Relaxed structures from a DFT study of an adlayer of CH3C on Ni/Si-terminated NiSi(010) (axes b < a < c)

They can include metastable forms and reference structures, such as a clean host or a free molecule. Learned potentials proposed many of the starting structures, and made any amorphous part.

A slab (C26H39Ni40Si40), relaxed in rev-vdW-DF2 with the first 32 atoms held:
145
Lattice="11.2008 0 0 -5.6004 10.3126 0 0 0 22.5" pbc="T T F"
Ni 1.742 0.04 6
Ni 7.342 0.04 6
Si -0.473 0.931 6
Si 5.128 0.931 6
Ni 1.058 2.618 6
Ni 6.659 2.618 6
Si 3.273 3.509 6
Si 8.873 3.509 6
Ni 1.742 5.196 6
Ni 7.343 5.196 6
Si -0.473 6.087 6
Si 5.128 6.087 6
Ni 1.058 7.774 6
Ni 6.659 7.774 6
Si -2.328 8.666 6
Si 3.273 8.666 6
Si 2.328 1.647 7.682
Si 7.928 1.647 7.682
Ni -1.058 2.538 7.682
Ni 4.542 2.538 7.682
Si 0.473 4.225 7.682
Si 6.073 4.225 7.682
Ni -1.742 5.117 7.682
Ni 3.858 5.117 7.682
Si -3.273 6.803 7.682
Si 2.328 6.803 7.682
Ni -1.058 7.695 7.682
Ni 4.542 7.695 7.682
Si 0.473 9.382 7.682
Si 6.073 9.382 7.682
Ni -1.742 10.273 7.682
Ni 3.858 10.273 7.682
Si 5.305 6.09 9.198
Si 3.114 8.694 9.191
Si -0.442 0.956 9.307
Ni 1.084 2.601 9.307
Ni 6.595 2.645 9.314
Si 8.844 3.499 9.331
Ni 1.754 0.096 9.411
Ni 7.255 0.075 9.368
Si 3.305 3.513 9.374
Ni 1.738 5.175 9.419
Ni 7.426 5.214 9.38
Si -0.491 6.024 9.384
Ni 1.002 7.742 9.422
Ni 6.732 7.836 9.411
Si -2.295 8.77 9.408
Si 5.02 0.959 9.454
Ni 4.482 7.726 10.645
Ni 4.046 5.235 10.791
Ni 3.788 10.294 10.84
Si 7.768 1.743 11.002
Ni -1.204 2.471 10.998
Si 0.394 4.025 10.952
Ni -1.131 7.635 10.964
Si 0.413 9.383 11.022
Si 5.994 9.483 11.027
Ni 4.568 2.643 11.077
Si 6.171 4.238 11.124
Si -3.284 6.729 11.103
Si 2.285 6.678 11.14
Si 2.347 1.755 11.157
Ni -1.681 5.035 11.157
Ni 3.951 0.056 11.346
Ni 2.344 4.255 12.066
Si 3.376 8.654 12.408
Ni 6.381 7.788 12.485
Ni 1.715 0.122 12.611
Ni 7.523 0.02 12.66
C 1.49 5.941 12.723
Si 9.979 0.997 12.762
Si 4.797 6.229 12.752
Ni 0.962 8.021 12.84
Ni 0.849 2.536 12.885
Ni 6.84 2.559 12.988
Ni 7.011 5.379 13.023
Si -0.327 5.513 13.001
Si 9.121 3.425 13.11
Si -2.113 7.954 13.093
Si 5.207 0.342 13.339
Si 4.383 3.22 13.321
C -2.135 9.773 13.392
C 4.486 7.869 13.608
C 0.315 0.798 13.712
C 8.436 1.506 13.739
C 2.473 3.157 13.705
C -3.61 7.062 13.837
C -0.655 7.128 13.883
C -0.462 3.877 13.974
C 4.953 4.885 13.997
C 7.725 4.096 14.149
C 1.991 6.162 14.129
C 0.807 9.45 14.069
H 3.03 5.874 14.214
C 5.273 1.925 14.27
H 1.943 7.213 14.448
H 1.395 5.602 14.852
C -2.386 10.191 14.861
H 3.017 0.947 14.959
C 4.251 8.142 15.082
C 0.371 0.562 15.194
C 8.553 1.421 15.237
C 2.399 3.25 15.209
H 3.902 9.169 15.23
C -3.852 7.367 15.291
H -3.218 9.639 15.289
C -0.714 7.064 15.404
H -4.387 8.316 15.4
H -5.274 9.805 15.422
H 8.947 0.447 15.545
C -0.395 3.899 15.497
C 4.75 5.127 15.476
H 3.473 7.495 15.509
C 1.121 9.249 15.523
H -1.52 9.966 15.51
H 9.252 2.165 15.627
H 1.619 2.618 15.634
H 2.207 4.258 15.587
C 7.682 4.285 15.629
H 1.271 0.943 15.681
H -0.475 1.009 15.721
H 3.336 2.948 15.682
H 3.709 5.395 15.709
H -1.382 6.247 15.707
H 5.118 8 15.729
H 7.606 1.575 15.752
C 5.407 1.87 15.785
H 6.767 6.611 15.821
H 1.585 8.283 15.763
H -0.186 2.914 15.931
H -1.335 4.228 15.944
H 0.362 4.574 15.911
H 8.316 5.147 15.881
H 5.327 5.964 15.872
H 0.252 6.849 15.883
H -2.926 7.487 15.863
H -1.096 7.979 15.873
H 1.817 9.996 15.903
H 6.701 4.541 16.024
H 5.9 0.964 16.143
H 4.938 4.246 16.096
H 5.959 2.715 16.21
H 8.046 3.441 16.222
H 0.225 9.321 16.158
H 4.428 1.852 16.296

A slab (C26H39Ni40Si40), relaxed in rev-vdW-DF2 with the first 32 atoms held:
145
Lattice="11.2008 0 0 -5.6004 10.3126 0 0 0 22.5" pbc="T T F"
Ni 1.742 0.04 6
Ni 7.342 0.04 6
Si -0.473 0.931 6
Si 5.128 0.931 6
Ni 1.058 2.618 6
Ni 6.659 2.618 6
Si 3.273 3.509 6
Si 8.873 3.509 6
Ni 1.742 5.196 6
Ni 7.343 5.196 6
Si -0.473 6.087 6
Si 5.128 6.087 6
Ni 1.058 7.774 6
Ni 6.659 7.774 6
Si -2.328 8.666 6
Si 3.273 8.666 6
Si 2.328 1.647 7.682
Si 7.928 1.647 7.682
Ni -1.058 2.538 7.682
Ni 4.542 2.538 7.682
Si 0.473 4.225 7.682
Si 6.073 4.225 7.682
Ni -1.742 5.117 7.682
Ni 3.858 5.117 7.682
Si -3.273 6.803 7.682
Si 2.328 6.803 7.682
Ni -1.058 7.695 7.682
Ni 4.542 7.695 7.682
Si 0.473 9.382 7.682
Si 6.073 9.382 7.682
Ni -1.742 10.273 7.682
Ni 3.858 10.273 7.682
Si 5.308 6.09 9.197
Si 3.116 8.693 9.192
Si -0.44 0.954 9.306
Ni 1.086 2.6 9.308
Ni 6.597 2.644 9.314
Si 8.847 3.499 9.332
Ni 1.755 0.095 9.41
Ni 7.258 0.073 9.368
Si 3.306 3.512 9.375
Ni 1.74 5.174 9.419
Ni 7.428 5.213 9.379
Si -0.489 6.023 9.384
Ni 1.005 7.741 9.424
Ni 6.735 7.835 9.412
Si -2.293 8.77 9.409
Si 5.024 0.957 9.453
Ni 4.487 7.725 10.645
Ni 4.051 5.233 10.79
Ni 3.792 10.291 10.84
Si 7.773 1.739 11.001
Ni -1.2 2.469 10.999
Si 0.397 4.024 10.952
Ni -1.127 7.634 10.963
Si 0.419 9.381 11.023
Si 5.999 9.481 11.028
Ni 4.572 2.64 11.075
Si 6.176 4.234 11.124
Si -3.279 6.728 11.103
Si 2.291 6.676 11.141
Si 2.352 1.75 11.156
Ni -1.676 5.034 11.158
Ni 3.957 0.054 11.346
Ni 2.349 4.25 12.062
Si 3.385 8.651 12.411
Ni 6.387 7.785 12.486
Ni 1.724 0.116 12.612
Ni 7.531 0.018 12.661
C 1.499 5.936 12.725
Si 9.988 0.993 12.761
Si 4.804 6.224 12.751
Ni 0.971 8.019 12.841
Ni 0.858 2.532 12.885
Ni 6.85 2.555 12.988
Ni 7.018 5.375 13.022
Si -0.319 5.51 13.003
Si 9.132 3.42 13.111
Si -2.102 7.95 13.094
Si 5.216 0.337 13.342
Si 4.393 3.216 13.319
C -2.126 9.769 13.396
C 4.495 7.864 13.61
C 0.323 0.793 13.711
C 8.446 1.503 13.739
C 2.483 3.152 13.702
C -3.6 7.058 13.833
C -0.644 7.125 13.885
C -0.452 3.874 13.975
C 4.97 4.88 13.995
C 7.735 4.094 14.148
C 2.004 6.154 14.131
C 0.819 9.446 14.072
H 3.042 5.86 14.215
C 5.284 1.921 14.269
H 1.962 7.206 14.449
H 1.406 5.598 14.855
C -2.368 10.184 14.867
H 3.034 0.941 14.968
C 4.264 8.13 15.085
C 0.382 0.553 15.192
C 8.567 1.416 15.237
C 2.41 3.241 15.206
H 3.906 9.153 15.241
C -3.838 7.358 15.289
H -3.198 9.632 15.298
C -0.698 7.061 15.406
H -4.363 8.312 15.404
H -5.264 9.795 15.418
H 8.963 0.44 15.54
C -0.381 3.894 15.498
C 4.766 5.115 15.475
H 3.493 7.473 15.513
C 1.137 9.243 15.524
H -1.499 9.96 15.511
H 9.268 2.159 15.626
H 1.631 2.608 15.63
H 2.217 4.249 15.586
C 7.698 4.282 15.628
H 1.285 0.93 15.678
H -0.46 1 15.724
H 3.348 2.939 15.678
H 3.725 5.378 15.707
H -1.361 6.241 15.71
H 5.136 7.996 15.727
H 7.623 1.568 15.755
C 5.424 1.867 15.784
H 6.773 6.606 15.815
H 1.605 8.278 15.761
H -0.17 2.908 15.93
H -1.319 4.223 15.948
H 0.378 4.569 15.91
H 8.335 5.142 15.878
H 5.34 5.953 15.874
H 0.27 6.849 15.883
H -2.911 7.465 15.862
H -1.081 7.974 15.876
H 1.833 9.992 15.903
H 6.72 4.541 16.029
H 5.911 0.957 16.139
H 4.958 4.233 16.091
H 5.985 2.706 16.206
H 8.061 3.435 16.218
H 0.244 9.313 16.162
H 4.447 1.857 16.299

A slab (C26H39Ni40Si40), relaxed in rev-vdW-DF2 with the first 32 atoms held:
145
Lattice="11.2008 0 0 -5.6004 10.3126 0 0 0 22.5" pbc="T T F"
Ni 1.742 0.04 6
Ni 7.342 0.04 6
Si -0.473 0.931 6
Si 5.128 0.931 6
Ni 1.058 2.618 6
Ni 6.659 2.618 6
Si 3.273 3.509 6
Si 8.873 3.509 6
Ni 1.742 5.196 6
Ni 7.343 5.196 6
Si -0.473 6.087 6
Si 5.128 6.087 6
Ni 1.058 7.774 6
Ni 6.659 7.774 6
Si -2.328 8.666 6
Si 3.273 8.666 6
Si 2.328 1.647 7.682
Si 7.928 1.647 7.682
Ni -1.058 2.538 7.682
Ni 4.542 2.538 7.682
Si 0.473 4.225 7.682
Si 6.073 4.225 7.682
Ni -1.742 5.117 7.682
Ni 3.858 5.117 7.682
Si -3.273 6.803 7.682
Si 2.328 6.803 7.682
Ni -1.058 7.695 7.682
Ni 4.542 7.695 7.682
Si 0.473 9.382 7.682
Si 6.073 9.382 7.682
Ni -1.742 10.273 7.682
Ni 3.858 10.273 7.682
Si 5.253 6.128 9.24
Ni 0.998 2.599 9.32
Si 3.195 3.479 9.255
Ni 1.697 5.176 9.348
Ni 0.989 7.762 9.292
Ni 1.75 0.077 9.44
Ni 7.341 0.071 9.449
Si 5.117 0.925 9.378
Si 10.701 0.912 9.384
Ni 6.696 2.634 9.397
Si 8.909 3.487 9.423
Ni 7.424 5.214 9.366
Si -0.517 6.038 9.379
Ni 6.703 7.829 9.361
Si -2.303 8.75 9.393
Si 3.273 8.714 9.359
Ni 3.889 5.125 10.68
Ni 4.552 2.611 10.859
Si 2.27 6.798 10.873
Si 0.35 9.306 10.918
Si 2.359 1.858 11.015
Si 0.479 4.129 11.016
Si 6.079 4.346 11.002
Ni -1.147 7.627 11.005
Ni 4.496 7.609 10.963
Si -3.361 6.814 11.119
Si -4.967 9.257 11.145
Ni 4.047 10.145 11.089
Ni 3.941 0.041 11.179
Ni -1.214 2.49 11.216
Ni -1.685 5.151 11.184
Si 7.719 1.704 11.311
Ni 1.953 9.954 12.291
Ni 1.928 0.4 12.592
C 9.174 1.1 12.563
Ni 2.006 5.142 12.57
Si 4.257 5.953 12.692
Ni 6.361 3.034 12.793
Ni 1.13 7.655 12.805
Ni 7.313 5.409 12.936
Si 3.501 8.3 12.912
Si 4.037 2.688 12.997
Ni 0.995 2.869 12.975
Si -1.926 3.776 12.981
Si -0.217 5.658 13.038
Ni 6.179 7.564 12.976
Si 10.896 0.094 13.063
Si 5.282 0.174 13.216
Si -1.99 7.951 13.151
C -2.089 9.777 13.4
C 2.61 3.611 13.727
C 2.725 6.674 13.668
C 5.69 5.816 13.825
C 7.707 3.79 13.94
C 0.95 9.308 13.863
C 0.737 1.291 13.976
C -0.378 4.037 14.017
C -3.45 7.09 13.976
C -0.515 7.196 14.031
C 4.899 8.851 14.02
C 8.917 1.262 14.061
C 5.255 1.83 14.069
H 7.878 1.556 14.235
H 9.578 2.012 14.513
H 9.089 0.329 14.605
C -2.413 10.094 14.869
H 3.062 0.849 15.059
C 2.49 6.461 15.142
H -3.348 9.604 15.146
C 2.684 3.554 15.23
C 1.515 9.48 15.241
C 5.524 5.518 15.274
H 1.629 5.809 15.291
C 7.737 3.676 15.438
H 5.001 4.564 15.378
H 2.522 9.078 15.367
H 7.169 0.225 15.505
C 0.681 1.218 15.479
H 2.95 2.538 15.548
C -0.475 4.144 15.523
C -3.45 7.166 15.484
C 4.858 8.828 15.537
C 5.364 1.841 15.592
H 3.464 4.191 15.648
C -0.497 7.251 15.55
H -1.635 9.728 15.563
H 1.765 3.822 15.745
H 3.321 5.982 15.652
H 2.297 7.389 15.68
H -0.36 1.308 15.827
H 8.362 2.841 15.79
H -1.35 4.731 15.802
H 6.446 5.416 15.826
H 4.952 6.289 15.798
H -2.794 7.96 15.845
H 1.023 0.258 15.875
H 6.393 1.711 15.942
H 6.761 3.544 15.89
H 8.159 4.571 15.912
H 6.771 7.361 15.919
H 4.36 7.938 15.94
H -0.809 8.226 15.941
H 1.251 1.985 16.009
H 5.007 2.772 16.049
H -0.58 3.182 16.039
H 0.363 4.674 15.992
H -3.075 6.252 15.97
H -1.194 6.525 15.97
H 0.466 7.028 16.007
H 5.857 8.862 15.984
H 0.88 9.025 16.014
H 4.325 9.69 15.974
H 4.797 1.032 16.069

A slab (C28H42Ni40Si40), relaxed in rev-vdW-DF2 with the first 32 atoms held:
150
Lattice="11.2008 0 0 -5.6004 10.3126 0 0 0 22.5" pbc="T T F"
Ni 1.742 0.04 6
Ni 7.342 0.04 6
Si -0.473 0.931 6
Si 5.128 0.931 6
Ni 1.058 2.618 6
Ni 6.659 2.618 6
Si 3.273 3.509 6
Si 8.873 3.509 6
Ni 1.742 5.196 6
Ni 7.343 5.196 6
Si -0.473 6.087 6
Si 5.128 6.087 6
Ni 1.058 7.774 6
Ni 6.659 7.774 6
Si -2.328 8.666 6
Si 3.273 8.666 6
Si 2.328 1.647 7.682
Si 7.928 1.647 7.682
Ni -1.058 2.538 7.682
Ni 4.542 2.538 7.682
Si 0.473 4.225 7.682
Si 6.073 4.225 7.682
Ni -1.742 5.117 7.682
Ni 3.858 5.117 7.682
Si -3.273 6.803 7.682
Si 2.328 6.803 7.682
Ni -1.058 7.695 7.682
Ni 4.542 7.695 7.682
Si 0.473 9.382 7.682
Si 6.073 9.382 7.682
Ni -1.742 10.273 7.682
Ni 3.858 10.273 7.682
Si 5.265 6.108 9.234
Si 5.118 0.947 9.317
Ni 6.649 2.619 9.344
Ni 7.418 5.197 9.294
Ni 6.726 7.843 9.345
Ni 1.719 0.08 9.365
Ni 7.35 0.069 9.373
Si 10.63 0.933 9.437
Ni 1.041 2.584 9.376
Si 8.875 3.432 9.409
Si 3.24 3.481 9.355
Ni 1.69 5.174 9.437
Si -0.544 6.155 9.411
Ni 1.05 7.772 9.389
Si -2.281 8.698 9.415
Si 3.243 8.706 9.362
Ni 3.948 5.21 10.828
Ni 4.611 7.694 10.806
Si 0.229 4.117 10.896
Si 0.435 9.399 10.937
Ni 4.616 2.588 11.022
Si 6.209 4.274 10.974
Ni -1.833 5.08 11.022
Si -3.279 6.801 11.009
Si 2.321 6.801 11.045
Ni -1.719 10.281 10.992
Si 7.783 1.643 11.12
Si -5.092 9.455 11.101
Si 1.96 1.581 11.244
Ni -1.11 7.724 11.214
Ni 3.852 10.213 11.213
Ni -1.258 2.454 11.277
Ni 1.853 4.691 12.205
C 3.46 1.421 12.404
Si 5.359 0.887 12.521
Ni 6.639 7.785 12.603
Si 3.955 3.94 12.673
Si 5.044 6.287 12.703
Si -0.469 5.526 12.832
C 2.112 7.438 12.791
Ni -3.602 10.134 12.834
Ni 0.683 2.742 12.949
Ni 7.147 5.3 12.933
Si 10.343 0.86 13.049
Ni 6.37 3.011 12.988
Si 3.477 8.74 13.008
Ni 0.746 8.785 13.095
Ni 7.624 0.68 13.322
Si -2.35 8.029 13.28
C -0.568 7.302 13.419
Si 9.305 3.123 13.468
C 3.305 2.082 13.754
C 2.364 3.287 13.784
C 5.252 4.683 13.782
H 3.09 5.774 13.759
C 4.925 7.832 13.75
C 0.765 0.882 13.868
C 2.281 6.488 13.945
C -3.426 6.706 14.013
C 6.08 1.41 14.13
H 4.294 2.393 14.142
C 7.723 3.891 14.052
C -0.546 4.208 14.122
H -1.431 10.075 14.108
H 1.393 5.878 14.159
C 2.272 9.407 14.291
C 9.137 1.448 14.355
C -2.368 9.549 14.357
H 2.986 1.372 14.517
H 2.586 6.974 14.88
C -0.31 7.574 14.919
H -0.163 8.642 15.142
C 5.084 8.131 15.228
C 0.829 1.028 15.35
C 2.323 3.671 15.263
C 4.992 4.89 15.25
H 0.553 7.036 15.306
H 3.998 5.31 15.409
H 4.734 9.15 15.421
H 2.264 4.738 15.474
C -3.405 6.718 15.51
H -1.162 7.27 15.538
C 5.701 1.255 15.564
C 7.649 3.812 15.556
C -0.41 4.548 15.591
H 6.115 8.099 15.577
H 1.819 1.278 15.734
H 0.173 1.829 15.691
H 1.463 3.216 15.745
H 5.662 5.623 15.691
H 5.25 0.274 15.751
H 3.201 3.282 15.795
H 5.062 3.971 15.845
H 0.467 5.154 15.839
H -2.617 6.032 15.847
C 2.128 9.14 15.763
H 0.525 0.111 15.87
C 9.206 1.333 15.86
H 4.961 2.003 15.894
H 7.215 2.864 15.865
H -1.265 5.148 15.931
H 4.49 7.47 15.886
H -3.156 7.686 15.931
C -2.53 9.643 15.87
H 8.633 3.853 16.024
H 7.054 4.578 16.037
H 6.898 6.394 16.044
H 1.933 8.081 15.977
H 3.26 0.35 16.24
H 9.779 0.47 16.214
H -3.519 9.37 16.247
H 8.215 1.242 16.319
H 6.539 1.336 16.271
H 9.655 2.212 16.337
H -0.375 3.671 16.255
H 3.049 9.354 16.311
H 1.321 9.692 16.259
H -1.793 9.015 16.403

A slab (C28H42Ni40Si40), relaxed in rev-vdW-DF2 with the first 32 atoms held:
150
Lattice="11.2008 0 0 -5.6004 10.3126 0 0 0 22.5" pbc="T T F"
Ni 1.742 0.04 6
Ni 7.342 0.04 6
Si -0.473 0.931 6
Si 5.128 0.931 6
Ni 1.058 2.618 6
Ni 6.659 2.618 6
Si 3.273 3.509 6
Si 8.873 3.509 6
Ni 1.742 5.196 6
Ni 7.343 5.196 6
Si -0.473 6.087 6
Si 5.128 6.087 6
Ni 1.058 7.774 6
Ni 6.659 7.774 6
Si -2.328 8.666 6
Si 3.273 8.666 6
Si 2.328 1.647 7.682
Si 7.928 1.647 7.682
Ni -1.058 2.538 7.682
Ni 4.542 2.538 7.682
Si 0.473 4.225 7.682
Si 6.073 4.225 7.682
Ni -1.742 5.117 7.682
Ni 3.858 5.117 7.682
Si -3.273 6.803 7.682
Si 2.328 6.803 7.682
Ni -1.058 7.695 7.682
Ni 4.542 7.695 7.682
Si 0.473 9.382 7.682
Si 6.073 9.382 7.682
Ni -1.742 10.273 7.682
Ni 3.858 10.273 7.682
Si -0.471 0.981 9.336
Ni 6.611 2.579 9.321
Si 3.263 3.519 9.334
Ni 7.42 5.182 9.264
Si -0.41 6.066 9.286
Si 5.229 6.182 9.269
Ni 1.037 7.805 9.338
Si -2.295 8.678 9.317
Ni 1.744 0.078 9.399
Si 8.86 3.424 9.356
Ni 1.752 5.193 9.384
Ni 6.681 7.874 9.401
Si 3.229 8.675 9.364
Ni 7.222 0.025 9.48
Si 4.982 0.897 9.501
Ni 1.101 2.613 9.498
Si -3.122 6.763 10.819
Si 6.2 4.304 10.938
Ni -1.671 5.038 10.879
Ni 3.998 5.255 10.864
Ni 3.807 10.311 10.917
Ni 4.62 2.74 10.962
Si 2.293 6.801 10.968
Ni -1.01 7.551 10.966
Si 7.822 1.735 11.059
Ni -1.147 2.518 11.126
Ni 4.44 7.758 11.068
Si 5.98 9.471 11.081
Si 0.514 4.159 11.157
Ni -1.934 9.883 11.223
Si 2.059 1.436 11.35
Si 0.401 9.36 11.269
Ni 6.649 7.63 12.271
Si 4.862 1.058 12.442
C 3.28 2.248 12.505
Si 3.466 4.147 12.695
Ni 7.524 5.267 12.66
Ni 0.868 7.471 12.737
Si 10.357 0.789 12.812
Si 5.311 5.877 12.841
Ni 7.368 0.447 12.928
Ni 6.321 3.02 12.938
Si -0.882 5.735 12.871
Ni -4.014 10.102 12.951
Si 3.08 7.754 13.064
Ni 0.487 2.687 13.174
Si 9.22 3.093 13.206
Si -2.402 8.3 13.225
Ni 1.402 4.858 13.266
C 4.893 7.573 13.394
C -3.494 6.81 13.739
C -0.83 7.373 13.731
C 4.952 4.356 13.841
C 2.025 9.085 13.819
C 8.898 1.273 13.908
C 5.902 1.35 13.91
C 0.526 0.929 14.05
C 3.014 2.317 14.013
C 7.702 3.848 13.966
C -0.627 4.226 13.982
C 2.18 6.396 14.019
H -1.714 10.237 14.201
H 2.748 1.308 14.372
C 1.888 3.233 14.395
H 3.933 2.578 14.525
C -2.633 9.684 14.456
C 5.13 8.409 14.636
H 4.498 9.304 14.619
H 6.153 8.776 14.707
C 7.38 6.798 15.201
C -0.672 7.535 15.221
C 4.808 4.351 15.347
C 1.942 9.119 15.322
C 5.568 1.129 15.35
C 8.908 1.26 15.41
H 6.4 6.367 15.427
H 5.32 0.079 15.545
C 0.484 0.872 15.532
C 7.593 3.859 15.46
C -0.642 4.553 15.461
C 2.489 6.408 15.491
H -0.463 8.579 15.462
H 3.792 4.117 15.645
H 0.139 6.931 15.618
H 4.899 7.856 15.565
H 4.678 1.686 15.666
H -1.457 5.25 15.674
H 3.065 5.515 15.691
H -3.078 6.199 15.741
H -3.795 7.785 15.656
H 1.351 8.315 15.749
H 1.51 10.031 15.707
H 7.906 1.312 15.826
H 9.419 2.137 15.812
H 7.088 2.956 15.807
H 5.398 3.57 15.829
H 0.269 5.053 15.791
H 5.079 5.295 15.841
H 3.129 7.223 15.834
H -1.569 7.259 15.787
H 2.93 9.035 15.791
H 9.375 0.38 15.856
C 1.858 3.321 15.922
H 7.03 4.69 15.869
H -5.481 10.232 15.937
H 1.466 1.032 15.961
H -0.142 1.651 15.961
H 8.552 3.859 15.975
C -2.735 9.702 15.982
H 6.331 1.41 16.091
H -0.78 3.683 16.118
H 1.631 6.365 16.184
H 2.008 4.327 16.319
H 3.072 0.396 16.387
H 2.648 2.684 16.356
H 0.924 2.993 16.37
H -3.699 9.397 16.399
H -1.983 9.056 16.453

A slab (C28H42Ni40Si40), relaxed in rev-vdW-DF2 with the first 32 atoms held:
150
Lattice="11.2008 0 0 -5.6004 10.3126 0 0 0 22.5" pbc="T T F"
Ni 1.742 0.04 6
Ni 7.342 0.04 6
Si -0.473 0.931 6
Si 5.128 0.931 6
Ni 1.058 2.618 6
Ni 6.659 2.618 6
Si 3.273 3.509 6
Si 8.873 3.509 6
Ni 1.742 5.196 6
Ni 7.343 5.196 6
Si -0.473 6.087 6
Si 5.128 6.087 6
Ni 1.058 7.774 6
Ni 6.659 7.774 6
Si -2.328 8.666 6
Si 3.273 8.666 6
Si 2.328 1.647 7.682
Si 7.928 1.647 7.682
Ni -1.058 2.538 7.682
Ni 4.542 2.538 7.682
Si 0.473 4.225 7.682
Si 6.073 4.225 7.682
Ni -1.742 5.117 7.682
Ni 3.858 5.117 7.682
Si -3.273 6.803 7.682
Si 2.328 6.803 7.682
Ni -1.058 7.695 7.682
Ni 4.542 7.695 7.682
Si 0.473 9.382 7.682
Si 6.073 9.382 7.682
Ni -1.742 10.273 7.682
Ni 3.858 10.273 7.682
Si 5.213 0.963 9.233
Ni 6.667 2.667 9.338
Si 8.844 3.486 9.322
Ni 1.799 5.128 9.305
Ni 7.349 5.215 9.341
Si -0.463 6.141 9.314
Si 3.224 8.658 9.329
Ni 1.689 0.061 9.427
Ni 7.348 0.074 9.354
Si -0.477 0.98 9.354
Si 3.363 3.457 9.425
Si 5.104 6.074 9.384
Ni 1.048 7.785 9.367
Ni 6.629 7.776 9.414
Si -2.272 8.739 9.385
Ni 1.18 2.56 9.547
Ni 9.333 0.035 10.904
Ni 4.037 0.109 10.887
Si 0.472 4.293 10.935
Ni -1.708 5.098 10.877
Si -3.3 6.628 11.037
Si 2.287 6.627 10.989
Si 5.754 9.291 11.007
Ni -1.156 2.624 11.066
Ni 4.819 2.58 11.072
Si 6.288 4.318 11.144
Ni 3.925 5.03 11.137
Ni 4.302 7.622 11.06
Ni -1.063 7.738 11.072
Si 0.581 9.391 11.091
Si 7.832 1.783 11.152
Si 2.013 1.24 11.539
Ni -3.283 8.881 11.542
Si 5.612 0.881 12.493
Si 10.644 0.97 12.499
C 3.67 1.483 12.468
Ni 6.336 7.383 12.514
Ni 0.972 7.553 12.482
C -4.561 10.152 12.518
Ni 0.737 2.929 12.718
Si -0.67 5.857 12.713
Si 3.679 3.461 12.911
Ni 1.595 5.162 12.926
Si 5.058 5.626 13.042
Ni 6.641 2.96 13.085
C -1.005 7.592 13.218
Si 3.271 8.039 13.242
Si -1.627 3.216 13.322
Ni 8.146 0.792 13.429
Si -2.825 7.501 13.491
Ni 7.437 5.391 13.706
H -2.364 10.171 13.834
C 3.335 0.949 13.868
C 2.133 3.547 13.892
C -0.313 4.487 13.904
C 2.063 6.703 13.925
C 4.8 7.202 13.922
C 5.12 4.02 14.005
C -4.777 9.866 14.009
C 6.406 1.204 14.103
C 9.964 1.523 14.115
H 2.365 1.35 14.164
H 0.644 8.742 14.217
H 5.395 9.534 14.193
C 8.012 3.717 14.253
C -0.422 8.478 14.31
H -0.948 9.432 14.33
C 2.865 9.567 14.282
H -4.14 9.076 14.402
H 1.01 0.43 14.623
H 4.044 1.237 14.641
C -2.997 7.628 15.332
H -0.552 8.006 15.296
C 2.109 3.307 15.377
C -0.447 4.667 15.403
C 1.799 6.707 15.394
C 5.051 7.341 15.408
C 5.973 1.025 15.531
C 10.417 1.306 15.543
C 4.924 4.243 15.49
C -3.339 6.327 15.497
H 4.089 4.937 15.648
H -1.208 5.441 15.591
H 5.523 0.039 15.712
H 0.206 1.744 15.698
H 8.179 2.167 15.684
H 2.845 2.556 15.691
H 1.14 2.974 15.749
C 7.94 3.228 15.664
H 5.826 6.657 15.743
H 0.741 6.773 15.667
H 5.381 8.348 15.709
H 10.521 0.254 15.826
H 5.222 1.765 15.832
H 2.184 5.782 15.847
C 2.753 9.579 15.777
H -0.775 3.748 15.899
H 5.79 4.731 15.937
H 0.458 4.971 15.918
H 2.298 7.508 15.933
H 2.344 4.197 15.98
H 4.151 7.101 15.992
H -2.542 9.637 16.04
H 4.7 3.349 16.085
H 6.944 3.324 16.101
H 1.751 9.226 16.074
H 8.435 0.27 16.204
H 6.774 1.132 16.267
H 9.771 1.772 16.296
H 8.644 3.738 16.328
H 3.485 8.951 16.301
C -2.817 8.646 16.426
C 7.735 5.875 16.95
H -3.751 8.769 17.007
H 7.144 4.977 17.135
H -2.038 8.34 17.147
H -2.469 5.7 17.394
H 7.274 6.689 17.533
